Relaxed surfaces of La4GaTe3 (Cmmm)

Miller indices refer to the conventional cell with roughly a = 9.2 Å, b = 12.9 Å, c = 4.5 Å. A slab's termination, or an adsorbate's site, needn't be the most stable one. Unless it was free, the lattice is the bulk crystal's, which may come from another functional.

A (010) slab (2 Ga, 8 La and 6 Te atoms), relaxed in RPBE with the first 8 atoms held:
16
Lattice="4.5739 0 0 0 9.3031 0 0 0 25.5611" pbc="T T F"
Te 0 2.303 6.503
Te 0 7 6.503
La 2.287 0 6.858
La 2.287 4.652 6.987
Te 2.287 0 9.967
La 0 2.47 9.967
Ga 2.287 4.652 9.967
La 0 6.833 9.967
La 2.287 4.652 13.128
Te 0 2.334 13.208
Te 0 6.969 13.208
La 2.287 0 13.32
Ga 2.287 0 16.392
La 0 2.187 16.378
La 0 7.116 16.378
Te 2.287 4.652 16.561

A (010) slab (2 Ga, 8 La and 6 Te atoms), relaxed in RPBE with the first 8 atoms held:
16
Lattice="4.5739 0 0 0 9.3031 0 0 0 25.5611" pbc="T T F"
Te 2.287 4.652 6.505
Ga 2.287 0 6.632
La 0 2.193 6.658
La 0 7.11 6.658
La 2.287 0 9.698
Te 0 2.326 9.832
Te 0 6.977 9.832
La 2.287 4.652 9.967
Te 2.287 0 12.985
La 0 2.498 13.127
Ga 2.287 4.652 13.088
La 0 6.805 13.127
La 2.287 0 16.12
La 2.287 4.652 16.072
Te 0 2.294 16.555
Te 0 7.009 16.555

A (010) slab with N added as an adsorbate (4 Ga, 16 La, 1 N and 12 Te atoms), relaxed in RPBE with the first 16 atoms held:
33
Lattice="9.1477 0 0 0 9.3031 0 0 0 25.5611" pbc="T T F"
Te 0 2.303 6.503
Te 4.574 2.303 6.503
Te 0 7 6.503
Te 4.574 7 6.503
La 2.287 0 6.858
La 6.861 0 6.858
La 2.287 4.652 6.987
La 6.861 4.652 6.987
Te 2.287 0 9.967
Te 6.861 0 9.967
La 0 2.47 9.967
La 4.574 2.47 9.967
Ga 2.287 4.652 9.967
Ga 6.861 4.652 9.967
La 0 6.833 9.967
La 4.574 6.833 9.967
La 2.243 4.651 13.13
La 6.873 4.651 13.127
Te 4.556 2.363 13.18
Te 4.556 6.94 13.18
La 2.308 0 13.279
La 6.801 0 13.291
Te 9.137 2.293 13.26
Te 9.137 7.01 13.26
Ga 6.51 0 16.32
La 4.589 2.344 16.331
La 4.59 6.959 16.331
Ga 2.503 0 16.486
La 9.115 2.022 16.537
La 9.115 7.28 16.536
Te 2.212 4.651 16.558
Te 6.857 4.651 16.634
N 0.645 -0.001 17.101

A (010) slab with N added as an adsorbate (4 Ga, 16 La, 1 N and 12 Te atoms), relaxed in RPBE with the first 16 atoms held:
33
Lattice="9.1477 0 0 0 9.3031 0 0 0 25.5611" pbc="T T F"
Te 0 2.303 6.503
Te 4.574 2.303 6.503
Te 0 7 6.503
Te 4.574 7 6.503
La 2.287 0 6.858
La 6.861 0 6.858
La 2.287 4.652 6.987
La 6.861 4.652 6.987
Te 2.287 0 9.967
Te 6.861 0 9.967
La 0 2.47 9.967
La 4.574 2.47 9.967
Ga 2.287 4.652 9.967
Ga 6.861 4.652 9.967
La 0 6.833 9.967
La 4.574 6.833 9.967
La 2.302 4.652 13.113
La 6.846 4.652 13.113
Te 0 2.337 13.215
Te 4.574 2.317 13.202
Te 0 6.967 13.215
Te 4.574 6.986 13.202
La 2.283 0 13.305
La 6.864 0 13.305
La 4.574 2.195 16.361
La 0 2.275 16.435
La 0 7.028 16.435
La 4.574 7.108 16.361
Ga 2.199 0 16.525
Ga 6.949 0 16.525
N 0 0 16.578
Te 2.371 4.652 16.584
Te 6.777 4.652 16.584

A (010) slab with N added as an adsorbate (4 Ga, 16 La, 1 N and 12 Te atoms), relaxed in RPBE with the first 16 atoms held:
33
Lattice="9.1477 0 0 0 9.3031 0 0 0 25.5611" pbc="T T F"
Te 0 2.303 6.503
Te 4.574 2.303 6.503
Te 0 7 6.503
Te 4.574 7 6.503
La 2.287 0 6.858
La 6.861 0 6.858
La 2.287 4.652 6.987
La 6.861 4.652 6.987
Te 2.287 0 9.967
Te 6.861 0 9.967
La 0 2.47 9.967
La 4.574 2.47 9.967
Ga 2.287 4.652 9.967
Ga 6.861 4.652 9.967
La 0 6.833 9.967
La 4.574 6.833 9.967
La 6.861 4.623 13.124
La 2.287 4.652 13.13
Te 0.033 2.336 13.225
Te 4.541 2.336 13.225
Te 4.615 6.967 13.178
Te 9.107 6.967 13.178
La 6.861 0.043 13.323
La 2.287 9.229 13.704
N 2.287 8.064 15.733
Ga 6.861 0.178 16.411
La 4.677 2.425 16.416
La 9.045 2.425 16.416
La 0.228 7.265 16.375
La 4.345 7.265 16.375
Te 6.861 4.874 16.532
Te 2.287 4.637 16.688
Ga 2.287 0.467 16.862

A (010) slab (4 Ga, 16 La and 12 Te atoms), relaxed in RPBE with the first 16 atoms held:
32
Lattice="9.1477 0 0 0 9.3031 0 0 0 25.5611" pbc="T T F"
Te 0 2.303 6.503
Te 4.574 2.303 6.503
Te 0 7 6.503
Te 4.574 7 6.503
La 2.287 0 6.858
La 6.861 0 6.858
La 2.287 4.652 6.987
La 6.861 4.652 6.987
Te 2.287 0 9.967
Te 6.861 0 9.967
La 0 2.47 9.967
La 4.574 2.47 9.967
Ga 2.287 4.652 9.967
Ga 6.861 4.652 9.967
La 0 6.833 9.967
La 4.574 6.833 9.967
La 2.288 4.651 13.137
La 6.858 4.651 13.133
Te 4.573 2.331 13.205
Te 9.147 2.336 13.207
Te 4.573 6.972 13.205
Te 9.147 6.967 13.207
La 2.283 0 13.329
La 6.863 0 13.331
Ga 2.287 0 16.397
Ga 6.862 0 16.4
La 0 2.189 16.383
La 4.572 2.189 16.379
La 0 7.113 16.382
La 4.572 7.113 16.379
Te 2.287 4.651 16.571
Te 6.859 4.651 16.567

A (201) slab with N added as an adsorbate (3 Ga, 12 La, 1 N and 9 Te atoms), relaxed in RPBE with the first 15 atoms held:
25
Lattice="9.2263 0 0 -0.0012 9.2263 0 0 0 22.3653" pbc="T T F"
Te 5.791 1.172 6.483
Te 1.171 5.791 6.483
Te 1.154 1.154 6.607
Ga 5.809 5.809 6.737
La 8.007 3.572 6.794
La 3.571 8.008 6.794
La 8.002 8.003 6.804
La 3.544 3.544 6.924
La 5.68 1.279 9.933
Ga 3.479 3.479 9.933
Te 8.092 3.479 9.933
La 1.278 5.68 9.933
La 5.685 5.686 9.868
Te 3.478 8.092 9.933
Te 8.091 8.092 9.933
La 1.241 1.241 10.213
N 0.7 0.7 12.386
La 3.649 3.65 12.992
La 8.371 3.436 13.051
La 3.434 8.371 13.051
La 8.439 8.44 13.084
Te 5.944 5.945 13.272
Te 5.917 1.295 13.37
Te 1.295 5.917 13.37
Ga 1.564 1.564 13.972

A (201) slab with N added as an adsorbate (3 Ga, 12 La, 1 N and 9 Te atoms), relaxed in RPBE with the first 15 atoms held:
25
Lattice="9.2263 0 0 -0.0012 9.2263 0 0 0 22.3653" pbc="T T F"
Te 5.791 1.172 6.483
Te 1.171 5.791 6.483
Te 1.154 1.154 6.607
Ga 5.809 5.809 6.737
La 8.007 3.572 6.794
La 3.571 8.008 6.794
La 8.002 8.003 6.804
La 3.544 3.544 6.924
La 5.68 1.279 9.933
Ga 3.479 3.479 9.933
Te 8.092 3.479 9.933
La 1.278 5.68 9.933
La 5.685 5.686 9.868
Te 3.478 8.092 9.933
Te 8.091 8.092 9.933
La 1.241 1.225 10.224
N 1.224 0.039 12.383
La 3.566 3.703 12.976
La 8.069 3.719 13.097
La 3.22 8.508 13.073
La 8.423 8.509 13.064
Te 5.822 6.087 13.248
Te 5.822 1.366 13.349
Ga 1.157 1.776 13.448
Te 1.197 5.907 13.522

A (201) slab (3 Ga, 12 La and 9 Te atoms), relaxed in RPBE with the first 15 atoms held:
24
Lattice="9.2263 0 0 -0.0012 9.2263 0 0 0 22.3653" pbc="T T F"
Te 5.791 1.172 6.483
Te 1.171 5.791 6.483
Te 1.154 1.154 6.607
Ga 5.809 5.809 6.737
La 8.007 3.572 6.794
La 3.571 8.008 6.794
La 8.002 8.003 6.804
La 3.544 3.544 6.924
La 5.68 1.279 9.933
Ga 3.479 3.479 9.933
Te 8.092 3.479 9.933
La 1.278 5.68 9.933
La 5.685 5.686 9.868
Te 3.478 8.092 9.933
Te 8.091 8.092 9.933
La 1.273 1.273 9.994
La 3.414 3.414 12.944
Ga 1.148 1.148 13.132
La 8.175 3.389 13.068
La 3.388 8.175 13.068
La 8.179 8.18 13.063
Te 5.804 5.805 13.259
Te 5.787 1.167 13.384
Te 1.166 5.787 13.384
